Relaxed structures: Sr2Bi2O2Te3

In Sr2Bi2O2Te3, a fraction x of the Bi atoms was replaced by Sb. Every composition used one cell of 9 atoms with 2 of these sites, and the atoms and the lattice relaxed.

Sr2Bi2O2Te3 (C2/m), relaxed in PBEsol (VASP):
{"group": "C2/m", "cell": {"a": 14.23, "b": 4.249, "c": 9.58, "beta": 121.41}, "sites": [["Bi", "4i", 0.1887, 0.5, 0.1362], ["O", "4i", 0.1877, 0.5, 0.3586], ["Sr", "4i", 0.1222, 0, 0.4106], ["Te", "2a", 0, 0, 0], ["Te", "4i", 0.1274, 0.5, 0.7238]]}

Sr2BiSbO2Te3 (Cm), relaxed in PBEsol (VASP):
{"group": "Cm", "cell": {"a": 14.104, "b": 4.223, "c": 9.546, "beta": 121.39}, "sites": [["Bi", "2a", 0.3114, 0, 0.8654], ["O", "2a", 0.1882, 0.5, 0.3527], ["O", "2a", 0.3128, 0, 0.6413], ["Sb", "2a", 0.1884, 0.5, 0.1433], ["Sr", "2a", 0.1215, 0, 0.4115], ["Sr", "2a", 0.3816, 0.5, 0.5926], ["Te", "2a", 0.0032, 0, 0.0025], ["Te", "2a", 0.125, 0.5, 0.7171], ["Te", "2a", 0.3678, 0, 0.2734]]}

Sr2BiSbO2Te3 (Cm), relaxed in r2SCAN (VASP):
{"group": "Cm", "cell": {"a": 14.307, "b": 4.271, "c": 9.738, "beta": 121.59}, "sites": [["Bi", "2a", 0.1892, 0.5, 0.1401], ["O", "2a", 0.1869, 0.5, 0.3575], ["O", "2a", 0.311, 0, 0.6475], ["Sb", "2a", 0.3108, 0, 0.8508], ["Sr", "2a", 0.1172, 0, 0.4048], ["Sr", "2a", 0.3779, 0.5, 0.5892], ["Te", "2a", 0.1354, 0.5, 0.7244], ["Te", "2a", 0.3736, 0, 0.2889], ["Te", "2a", 0.4979, 0.5, 0.9967]]}

Sr2Sb2O2Te3 (C2/m), relaxed in PBEsol (VASP):
{"group": "C2/m", "cell": {"a": 13.977, "b": 4.197, "c": 9.511, "beta": 121.41}, "sites": [["O", "4i", 0.1876, 0.5, 0.3527], ["Sb", "4i", 0.188, 0.5, 0.1418], ["Sr", "4i", 0.1176, 0, 0.4083], ["Te", "2a", 0, 0, 0], ["Te", "4i", 0.1299, 0.5, 0.7208]]}

Sr2Sb2O2Te3 (C2/m), relaxed in r2SCAN (VASP):
{"group": "C2/m", "cell": {"a": 14.177, "b": 4.245, "c": 9.726, "beta": 121.68}, "sites": [["O", "4i", 0.1876, 0.5, 0.3518], ["Sb", "4i", 0.1889, 0.5, 0.1483], ["Sr", "4i", 0.1171, 0, 0.406], ["Te", "2a", 0, 0, 0], ["Te", "4i", 0.1318, 0.5, 0.7147]]}
